Relaxed structures from a DFT study of Pt on Rh's site at the intrinsic stacking fault on (111) in Rh (Fm-3m)

They can include metastable forms and reference structures, such as a clean host or a free molecule. Learned potentials proposed many of the starting structures, and made any amorphous part.

A guest at one site (PtRh131), relaxed in r2SCAN:
132
Lattice="8.0634 -4.6554 0 0 9.3109 0 0 0 24.1441" pbc="T T T"
Rh 4.032 -2.328 -0.002
Rh 6.719 -2.328 -0.002
Rh 5.376 0 -0.002
Rh 4.032 2.328 -0.002
Rh 6.72 2.328 -0.002
Rh 0 4.655 -0.002
Rh 2.688 4.655 -0.002
Rh 5.376 4.655 -0.002
Rh 1.344 6.983 -0.002
Rh 5.375 -3.103 2.191
Rh 1.344 -0.776 2.19
Rh 4.031 -0.776 2.19
Rh 6.719 -0.776 2.191
Rh 0 1.552 2.19
Rh 2.688 1.552 2.19
Rh 5.376 1.552 2.191
Rh 1.344 3.879 2.19
Rh 4.032 3.88 2.191
Rh 6.72 3.88 2.19
Rh 0 6.207 2.191
Rh 2.688 6.207 2.191
Rh 6.719 -3.88 4.383
Rh 2.688 -1.552 4.383
Rh 5.376 -1.552 4.385
Rh 1.344 0.776 4.382
Rh 4.032 0.776 4.383
Rh 6.72 0.776 4.384
Rh 0 3.104 4.383
Rh 2.688 3.104 4.383
Rh 5.375 3.103 4.385
Rh 1.344 5.432 4.385
Rh 4.032 5.431 4.384
Rh -0.001 7.759 4.383
Rh 4.031 -2.328 6.58
Rh 6.719 -2.328 6.581
Rh -0.001 0 6.577
Rh 2.688 0 6.577
Rh 5.376 0 6.58
Rh 1.344 2.328 6.577
Rh 4.032 2.328 6.581
Rh 6.72 2.327 6.58
Rh 0 4.655 6.58
Rh 2.688 4.655 6.58
Rh 5.376 4.656 6.58
Rh 1.344 6.983 6.581
Rh 5.373 -3.103 8.771
Rh 8.053 -3.098 8.755
Rh 4.031 -0.776 8.772
Rh 6.718 -0.774 8.771
Rh 2.698 1.558 8.755
Rh 5.378 1.553 8.771
Rh 1.344 3.879 8.772
Rh 4.033 3.881 8.771
Rh 6.72 3.88 8.772
Rh 0 6.205 8.771
Rh 2.688 6.205 8.771
Rh 1.344 8.523 8.755
Rh 5.376 -1.552 10.965
Rh 8.056 -1.538 10.965
Pt 1.344 0.776 10.963
Rh 4.048 0.775 10.965
Rh 6.72 0.776 10.964
Rh 2.695 3.118 10.965
Rh 5.375 3.103 10.965
Rh 8.055 3.09 10.965
Rh 1.344 5.432 10.965
Rh 4.032 5.431 10.964
Rh 6.704 5.43 10.965
Rh 2.697 7.746 10.965
Rh 5.374 -3.103 13.179
Rh 8.057 -3.1 13.195
Rh 4.032 -0.776 13.179
Rh 6.718 -0.775 13.179
Rh 2.694 1.556 13.195
Rh 5.377 1.553 13.179
Rh 1.344 3.88 13.179
Rh 4.033 3.88 13.179
Rh 6.719 3.879 13.179
Rh 0 6.205 13.179
Rh 2.688 6.205 13.179
Rh 1.344 8.527 13.195
Rh 6.718 -3.879 15.371
Rh 5.375 -1.551 15.369
Rh 8.063 -1.551 15.371
Rh 1.344 0.776 15.371
Rh 4.033 0.776 15.371
Rh 6.72 0.776 15.369
Rh 2.689 3.105 15.371
Rh 5.376 3.104 15.369
Rh 1.344 5.43 15.369
Rh 4.032 5.431 15.369
Rh -0.001 7.758 15.371
Rh 2.688 7.758 15.371
Rh 4.032 -2.328 17.56
Rh 6.719 -2.327 17.561
Rh 0 0 17.561
Rh 2.688 0 17.561
Rh 5.376 0 17.56
Rh 1.344 2.328 17.561
Rh 4.032 2.328 17.561
Rh 6.72 2.328 17.56
Rh 0 4.655 17.56
Rh 2.688 4.655 17.56
Rh 5.376 4.656 17.56
Rh 1.344 6.982 17.561
Rh 5.376 -3.104 19.757
Rh 1.344 -0.776 19.757
Rh 4.032 -0.776 19.756
Rh 6.72 -0.776 19.757
Rh 0 1.552 19.757
Rh 2.688 1.552 19.757
Rh 5.375 1.552 19.757
Rh 1.344 3.88 19.756
Rh 4.031 3.879 19.757
Rh 6.719 3.879 19.756
Rh 0 6.208 19.757
Rh 2.688 6.208 19.757
Rh 6.719 -3.88 21.949
Rh 2.688 -1.552 21.949
Rh 5.376 -1.552 21.949
Rh 1.344 0.776 21.95
Rh 4.032 0.776 21.949
Rh 6.72 0.776 21.949
Rh 0 3.104 21.949
Rh 2.688 3.104 21.949
Rh 5.376 3.104 21.949
Rh 1.344 5.431 21.949
Rh 4.032 5.431 21.949
Rh 0 7.759 21.949
Rh 0 0 24.141
Rh 2.688 0 24.141
Rh 1.344 2.328 24.141

A guest at one site (PtRh131), relaxed in r2SCAN:
132
Lattice="8.0634 -4.6554 0 0 9.3109 0 0 0 24.1441" pbc="T T T"
Rh 5.376 -3.104 2.19
Rh 1.343 -0.776 2.189
Rh 4.032 -0.776 2.189
Rh 6.72 -0.776 2.191
Rh -0.001 1.552 2.189
Rh 2.688 1.552 2.188
Rh 5.376 1.552 2.189
Rh 1.344 3.88 2.189
Rh 4.032 3.88 2.189
Rh 6.719 3.879 2.191
Rh 0 6.207 2.19
Rh 2.688 6.208 2.191
Rh 6.719 -3.88 4.384
Rh 2.688 -1.551 4.385
Rh 5.376 -1.552 4.384
Rh 1.343 0.775 4.38
Rh 4.033 0.775 4.38
Rh 6.72 0.776 4.384
Rh 0.001 3.103 4.385
Rh 2.688 3.105 4.38
Rh 5.375 3.103 4.385
Rh 1.344 5.432 4.384
Rh 4.032 5.432 4.384
Rh 0 7.759 4.384
Rh 6.718 -2.327 6.58
Rh 0 0 6.581
Rh 2.688 -0.011 6.566
Rh 5.375 0 6.581
Rh 8.062 0.001 6.58
Rh 1.334 2.333 6.566
Rh 4.041 2.333 6.566
Rh 6.721 2.329 6.58
Rh 2.688 4.655 6.581
Rh 5.378 4.657 6.58
Rh 1.344 6.981 6.58
Rh 4.032 6.981 6.58
Rh 5.376 -3.104 8.775
Rh 8.046 -3.104 8.776
Rh 4.041 -0.791 8.776
Rh 6.72 -0.776 8.776
Pt 2.688 1.552 8.769
Rh 5.393 1.552 8.776
Rh 1.335 3.895 8.776
Rh 4.04 3.895 8.776
Rh 6.719 3.879 8.776
Rh 0 6.207 8.775
Rh 2.688 6.207 8.776
Rh 1.335 8.52 8.776
Rh 2.688 -1.553 10.968
Rh 5.377 -1.553 10.968
Rh 1.339 0.773 10.982
Rh 4.037 0.773 10.982
Rh 6.721 0.775 10.968
Rh -0.001 3.104 10.968
Rh 2.688 3.11 10.982
Rh 5.376 3.104 10.968
Rh 8.062 3.103 10.968
Rh 1.344 5.433 10.968
Rh 4.032 5.433 10.968
Rh 6.718 5.431 10.968
Rh 5.376 -3.104 13.178
Rh 8.063 -3.103 13.18
Rh 4.032 -0.777 13.18
Rh 6.719 -0.776 13.178
Rh 2.688 1.552 13.183
Rh 5.376 1.552 13.18
Rh 1.343 3.88 13.18
Rh 4.032 3.88 13.18
Rh 6.72 3.88 13.178
Rh 0 6.207 13.178
Rh 2.688 6.207 13.178
Rh 1.344 8.534 13.18
Rh 6.719 -3.88 15.368
Rh 2.688 -1.552 15.368
Rh 5.376 -1.552 15.368
Rh 1.344 0.776 15.369
Rh 4.032 0.776 15.369
Rh 6.72 0.776 15.368
Rh 0 3.104 15.368
Rh 2.688 3.104 15.369
Rh 5.376 3.104 15.368
Rh 1.344 5.432 15.368
Rh 4.032 5.432 15.368
Rh 0 7.759 15.368
Rh 4.032 -2.328 17.559
Rh 6.72 -2.328 17.559
Rh 0 0 17.559
Rh 2.688 0 17.559
Rh 5.376 0 17.559
Rh 1.344 2.328 17.559
Rh 4.032 2.328 17.559
Rh 6.719 2.328 17.559
Rh 0 4.655 17.559
Rh 2.688 4.656 17.559
Rh 5.376 4.655 17.559
Rh 1.344 6.983 17.559
Rh 5.376 -3.104 19.755
Rh 1.344 -0.776 19.755
Rh 4.032 -0.776 19.755
Rh 6.72 -0.776 19.755
Rh 0 1.552 19.755
Rh 2.688 1.552 19.755
Rh 5.376 1.552 19.755
Rh 1.344 3.88 19.755
Rh 4.032 3.88 19.755
Rh 6.72 3.88 19.755
Rh 0 6.207 19.755
Rh 2.688 6.207 19.755
Rh 6.72 -3.879 21.948
Rh 2.688 -1.552 21.948
Rh 5.376 -1.552 21.948
Rh 1.344 0.776 21.948
Rh 4.032 0.776 21.948
Rh 6.72 0.776 21.948
Rh 0 3.104 21.948
Rh 2.688 3.104 21.948
Rh 5.376 3.104 21.948
Rh 1.344 5.431 21.948
Rh 4.032 5.431 21.948
Rh 0 7.759 21.948
Rh 4.032 -2.328 24.141
Rh 6.72 -2.328 24.141
Rh 0.001 0 24.14
Rh 2.688 0 24.14
Rh 5.375 0 24.14
Rh 1.344 2.328 24.14
Rh 4.032 2.328 24.14
Rh 6.719 2.328 24.141
Rh 0 4.655 24.141
Rh 2.688 4.655 24.14
Rh 5.376 4.655 24.141
Rh 1.344 6.983 24.141

A guest at one site (PtRh131), relaxed in r2SCAN:
132
Lattice="8.0634 -4.6554 0 0 9.3109 0 0 0 24.1441" pbc="T T T"
Rh 5.376 -3.104 2.191
Rh 1.345 -0.776 2.187
Rh 4.032 -0.776 2.189
Rh 6.719 -0.776 2.189
Rh 0 1.553 2.187
Rh 2.687 1.552 2.191
Rh 5.376 1.551 2.189
Rh 1.344 3.88 2.189
Rh 4.031 3.88 2.189
Rh 6.719 3.879 2.187
Rh 0 6.208 2.191
Rh 2.688 6.207 2.189
Rh 6.711 -3.874 4.37
Rh 2.688 -1.552 4.384
Rh 5.374 -1.551 4.384
Rh 1.353 0.781 4.37
Rh 4.034 0.777 4.384
Rh 6.719 0.774 4.384
Rh 0 3.104 4.384
Rh 2.69 3.105 4.384
Rh 5.375 3.103 4.384
Rh 1.344 5.429 4.384
Rh 4.03 5.432 4.384
Rh 0 7.749 4.37
Rh 4.032 -2.328 6.584
Rh 6.711 -2.313 6.584
Pt 0 0 6.583
Rh 2.705 0 6.584
Rh 5.376 0 6.584
Rh 1.352 2.343 6.584
Rh 4.032 2.328 6.584
Rh 6.711 2.313 6.584
Rh 0 4.656 6.584
Rh 2.688 4.655 6.584
Rh 5.358 4.655 6.584
Rh 1.353 6.968 6.584
Rh 5.375 -3.104 8.779
Rh 1.353 -0.781 8.793
Rh 4.034 -0.777 8.779
Rh 6.72 -0.773 8.779
Rh 0 1.563 8.793
Rh 2.688 1.552 8.779
Rh 5.373 1.551 8.779
Rh 1.344 3.882 8.779
Rh 4.029 3.878 8.779
Rh 6.71 3.874 8.793
Rh 0 6.207 8.779
Rh 2.69 6.206 8.779
Rh 6.718 -3.879 10.972
Rh 2.687 -1.552 10.967
Rh 5.376 -1.552 10.968
Rh 1.345 0.777 10.972
Rh 4.032 0.775 10.968
Rh 6.719 0.776 10.968
Rh 0 3.103 10.967
Rh 2.687 3.104 10.968
Rh 5.376 3.104 10.967
Rh 1.344 5.431 10.968
Rh 4.032 5.431 10.968
Rh 0 7.757 10.972
Rh 5.375 -3.104 13.178
Rh 1.344 -0.776 13.179
Rh 4.032 -0.776 13.177
Rh 6.72 -0.776 13.177
Rh 0 1.552 13.179
Rh 2.688 1.552 13.178
Rh 5.376 1.552 13.177
Rh 1.344 3.88 13.177
Rh 4.032 3.88 13.177
Rh 6.719 3.879 13.179
Rh 0 6.207 13.178
Rh 2.688 6.207 13.177
Rh 6.719 -3.879 15.367
Rh 2.688 -1.552 15.366
Rh 5.376 -1.552 15.366
Rh 1.344 0.776 15.367
Rh 4.032 0.776 15.366
Rh 6.719 0.776 15.366
Rh 0 3.104 15.366
Rh 2.688 3.104 15.366
Rh 5.375 3.103 15.366
Rh 1.344 5.431 15.366
Rh 4.032 5.431 15.366
Rh 0 7.759 15.367
Rh 4.032 -2.328 17.557
Rh 6.719 -2.328 17.557
Rh 0 0 17.558
Rh 2.688 0 17.557
Rh 5.376 0 17.557
Rh 1.344 2.328 17.557
Rh 4.032 2.328 17.557
Rh 6.719 2.328 17.557
Rh 0 4.655 17.557
Rh 2.688 4.655 17.557
Rh 5.375 4.655 17.557
Rh 1.344 6.983 17.557
Rh 5.375 -3.104 19.754
Rh 1.344 -0.776 19.753
Rh 4.032 -0.776 19.754
Rh 6.72 -0.776 19.754
Rh 0 1.552 19.753
Rh 2.688 1.552 19.754
Rh 5.376 1.552 19.754
Rh 1.344 3.879 19.754
Rh 4.032 3.88 19.754
Rh 6.72 3.88 19.753
Rh 0 6.207 19.754
Rh 2.688 6.207 19.754
Rh 6.719 -3.879 21.947
Rh 2.687 -1.552 21.946
Rh 5.375 -1.552 21.947
Rh 1.344 0.776 21.947
Rh 4.032 0.776 21.947
Rh 6.72 0.776 21.947
Rh 0 3.103 21.946
Rh 2.688 3.104 21.947
Rh 5.376 3.104 21.946
Rh 1.344 5.431 21.947
Rh 4.032 5.432 21.947
Rh 0 7.759 21.947
Rh 4.032 -2.328 24.141
Rh 6.72 -2.327 24.14
Rh 0 0 24.139
Rh 2.688 0 24.14
Rh 5.376 0 24.14
Rh 1.344 2.328 24.14
Rh 4.031 2.327 24.141
Rh 6.719 2.327 24.14
Rh 0 4.656 24.141
Rh 2.688 4.655 24.14
Rh 5.375 4.655 24.14
Rh 1.344 6.983 24.14

A guest at one site (PtRh131), relaxed in r2SCAN:
132
Lattice="8.0634 -4.6554 0 0 9.3109 0 0 0 24.1441" pbc="T T T"
Rh 5.376 -3.104 2.192
Rh 8.046 -3.104 2.192
Rh 4.04 -0.791 2.192
Rh 6.72 -0.776 2.192
Pt 2.688 1.552 2.193
Rh 5.393 1.552 2.192
Rh 1.335 3.894 2.192
Rh 4.04 3.894 2.192
Rh 6.72 3.88 2.192
Rh 0 6.207 2.192
Rh 2.688 6.207 2.192
Rh 1.335 8.52 2.192
Rh 2.688 -1.552 4.39
Rh 5.378 -1.553 4.39
Rh 1.335 0.771 4.404
Rh 4.041 0.771 4.404
Rh 6.722 0.775 4.39
Rh 0 3.104 4.39
Rh 2.688 3.114 4.404
Rh 5.376 3.104 4.39
Rh 8.062 3.102 4.39
Rh 1.344 5.434 4.39
Rh 4.032 5.434 4.39
Rh 6.717 5.43 4.39
Rh 4.032 -2.328 6.587
Rh 6.719 -2.328 6.587
Rh 0.001 0 6.585
Rh 2.688 -0.001 6.59
Rh 5.375 0 6.585
Rh 1.343 2.328 6.59
Rh 4.033 2.328 6.59
Rh 6.72 2.327 6.587
Rh 0 4.656 6.587
Rh 2.688 4.655 6.585
Rh 5.375 4.656 6.587
Rh 1.343 6.983 6.587
Rh 5.376 -3.104 8.779
Rh 1.344 -0.776 8.779
Rh 4.032 -0.776 8.779
Rh 6.719 -0.776 8.777
Rh -0.001 1.552 8.779
Rh 2.688 1.552 8.78
Rh 5.376 1.552 8.779
Rh 1.344 3.88 8.779
Rh 4.032 3.88 8.779
Rh 6.72 3.88 8.777
Rh 0 6.207 8.779
Rh 2.688 6.207 8.777
Rh 6.719 -3.88 10.967
Rh 2.688 -1.551 10.968
Rh 5.376 -1.552 10.967
Rh 1.344 0.776 10.968
Rh 4.032 0.776 10.968
Rh 6.72 0.776 10.967
Rh 0.001 3.103 10.968
Rh 2.688 3.104 10.968
Rh 5.375 3.103 10.968
Rh 1.344 5.432 10.967
Rh 4.032 5.432 10.967
Rh 0 7.759 10.967
Rh 5.376 -3.104 13.175
Rh 1.344 -0.776 13.176
Rh 4.032 -0.776 13.176
Rh 6.72 -0.776 13.175
Rh 0 1.552 13.176
Rh 2.688 1.552 13.176
Rh 5.376 1.552 13.176
Rh 1.344 3.88 13.176
Rh 4.032 3.88 13.176
Rh 6.72 3.88 13.175
Rh 0 6.207 13.175
Rh 2.688 6.207 13.175
Rh 6.719 -3.88 15.364
Rh 2.688 -1.552 15.364
Rh 5.376 -1.552 15.364
Rh 1.344 0.776 15.364
Rh 4.032 0.776 15.364
Rh 6.72 0.776 15.364
Rh 0 3.104 15.364
Rh 2.688 3.104 15.364
Rh 5.376 3.104 15.364
Rh 1.344 5.431 15.364
Rh 4.032 5.431 15.364
Rh 0 7.759 15.364
Rh 4.032 -2.328 17.556
Rh 6.719 -2.328 17.556
Rh 0.001 0 17.555
Rh 2.688 0 17.555
Rh 5.375 0 17.555
Rh 1.344 2.328 17.555
Rh 4.032 2.328 17.555
Rh 6.72 2.328 17.556
Rh 0 4.655 17.556
Rh 2.688 4.655 17.555
Rh 5.376 4.655 17.556
Rh 1.344 6.983 17.556
Rh 5.376 -3.104 19.752
Rh 1.344 -0.776 19.751
Rh 4.032 -0.776 19.751
Rh 6.72 -0.776 19.753
Rh 0 1.552 19.751
Rh 2.688 1.552 19.75
Rh 5.376 1.552 19.751
Rh 1.344 3.88 19.751
Rh 4.032 3.88 19.751
Rh 6.719 3.879 19.753
Rh 0 6.207 19.752
Rh 2.688 6.208 19.753
Rh 6.719 -3.879 21.945
Rh 2.688 -1.551 21.947
Rh 5.375 -1.552 21.945
Rh 1.343 0.775 21.942
Rh 4.033 0.775 21.942
Rh 6.72 0.776 21.945
Rh 0 3.103 21.947
Rh 2.688 3.105 21.942
Rh 5.375 3.103 21.947
Rh 1.343 5.431 21.945
Rh 4.032 5.431 21.945
Rh 0 7.759 21.945
Rh 6.718 -2.327 24.139
Rh 0 0 24.139
Rh 2.688 -0.01 24.126
Rh 5.376 0 24.139
Rh 8.062 0.001 24.139
Rh 1.335 2.333 24.126
Rh 4.04 2.333 24.126
Rh 6.722 2.329 24.139
Rh 2.688 4.656 24.139
Rh 5.378 4.657 24.139
Rh 1.344 6.981 24.139
Rh 4.032 6.981 24.139

A guest at one site (PtRh131), relaxed in r2SCAN:
132
Lattice="8.0634 -4.6554 0 0 9.3109 0 0 0 24.1441" pbc="T T T"
Rh 4.032 -2.328 -0.002
Rh 6.711 -2.313 -0.002
Pt 0 0 -0.002
Rh 2.705 0 -0.002
Rh 5.376 0 -0.002
Rh 1.353 2.343 -0.002
Rh 4.032 2.328 -0.002
Rh 6.711 2.313 -0.002
Rh 0 4.655 -0.002
Rh 2.688 4.655 -0.002
Rh 5.358 4.655 -0.002
Rh 1.353 6.968 -0.002
Rh 5.375 -3.104 2.195
Rh 1.353 -0.781 2.21
Rh 4.034 -0.777 2.195
Rh 6.719 -0.774 2.195
Rh 0 1.562 2.21
Rh 2.688 1.552 2.195
Rh 5.374 1.551 2.195
Rh 1.344 3.882 2.195
Rh 4.03 3.879 2.195
Rh 6.711 3.875 2.21
Rh 0 6.207 2.195
Rh 2.69 6.206 2.195
Rh 6.719 -3.879 4.393
Rh 2.687 -1.552 4.388
Rh 5.376 -1.551 4.39
Rh 1.345 0.776 4.393
Rh 4.032 0.776 4.39
Rh 6.719 0.776 4.39
Rh 0 3.103 4.388
Rh 2.688 3.104 4.39
Rh 5.376 3.104 4.388
Rh 1.344 5.431 4.39
Rh 4.031 5.431 4.39
Rh 0 7.758 4.393
Rh 4.031 -2.328 6.585
Rh 6.719 -2.327 6.587
Rh 0 0 6.588
Rh 2.688 0 6.587
Rh 5.376 0 6.587
Rh 1.344 2.328 6.587
Rh 4.032 2.328 6.585
Rh 6.719 2.327 6.587
Rh 0 4.655 6.585
Rh 2.688 4.655 6.587
Rh 5.375 4.655 6.587
Rh 1.344 6.983 6.587
Rh 5.376 -3.104 8.778
Rh 1.344 -0.776 8.778
Rh 4.032 -0.776 8.777
Rh 6.72 -0.776 8.777
Rh 0 1.552 8.778
Rh 2.687 1.552 8.778
Rh 5.375 1.552 8.777
Rh 1.344 3.88 8.777
Rh 4.032 3.879 8.777
Rh 6.719 3.88 8.778
Rh 0 6.208 8.778
Rh 2.688 6.207 8.777
Rh 6.719 -3.879 10.967
Rh 2.688 -1.552 10.966
Rh 5.376 -1.552 10.966
Rh 1.344 0.776 10.967
Rh 4.032 0.776 10.966
Rh 6.719 0.776 10.966
Rh 0 3.104 10.966
Rh 2.688 3.104 10.966
Rh 5.375 3.103 10.966
Rh 1.344 5.431 10.966
Rh 4.032 5.431 10.966
Rh 0 7.759 10.967
Rh 5.375 -3.103 13.175
Rh 1.344 -0.776 13.174
Rh 4.032 -0.776 13.175
Rh 6.719 -0.776 13.175
Rh 0 1.552 13.174
Rh 2.688 1.552 13.175
Rh 5.376 1.552 13.175
Rh 1.344 3.879 13.175
Rh 4.032 3.88 13.175
Rh 6.719 3.879 13.174
Rh 0 6.207 13.175
Rh 2.688 6.207 13.175
Rh 6.719 -3.88 15.363
Rh 2.687 -1.552 15.362
Rh 5.375 -1.552 15.364
Rh 1.344 0.776 15.363
Rh 4.032 0.776 15.364
Rh 6.72 0.776 15.364
Rh 0 3.103 15.362
Rh 2.688 3.104 15.364
Rh 5.376 3.104 15.362
Rh 1.344 5.431 15.364
Rh 4.032 5.431 15.364
Rh 0 7.759 15.363
Rh 4.032 -2.328 17.556
Rh 6.719 -2.327 17.554
Rh 0 0 17.553
Rh 2.688 0 17.554
Rh 5.376 0 17.554
Rh 1.344 2.328 17.554
Rh 4.031 2.328 17.556
Rh 6.719 2.327 17.554
Rh 0 4.656 17.556
Rh 2.688 4.655 17.554
Rh 5.375 4.655 17.554
Rh 1.344 6.983 17.554
Rh 1.345 -0.776 19.748
Rh 0 1.553 19.748
Rh 6.719 3.879 19.748
Rh 5.376 -3.104 19.753
Rh 4.032 -0.776 19.751
Rh 6.719 -0.776 19.751
Rh 2.687 1.552 19.753
Rh 5.376 1.551 19.751
Rh 1.344 3.88 19.751
Rh 4.031 3.88 19.751
Rh 0 6.208 19.753
Rh 2.688 6.207 19.751
Rh 6.711 -3.875 21.931
Rh 2.688 -1.552 21.945
Rh 5.374 -1.551 21.945
Rh 1.353 0.781 21.931
Rh 4.034 0.777 21.945
Rh 6.719 0.774 21.945
Rh 0 3.104 21.945
Rh 2.69 3.105 21.945
Rh 5.375 3.104 21.945
Rh 1.344 5.429 21.945
Rh 4.03 5.432 21.945
Rh 0 7.749 21.931
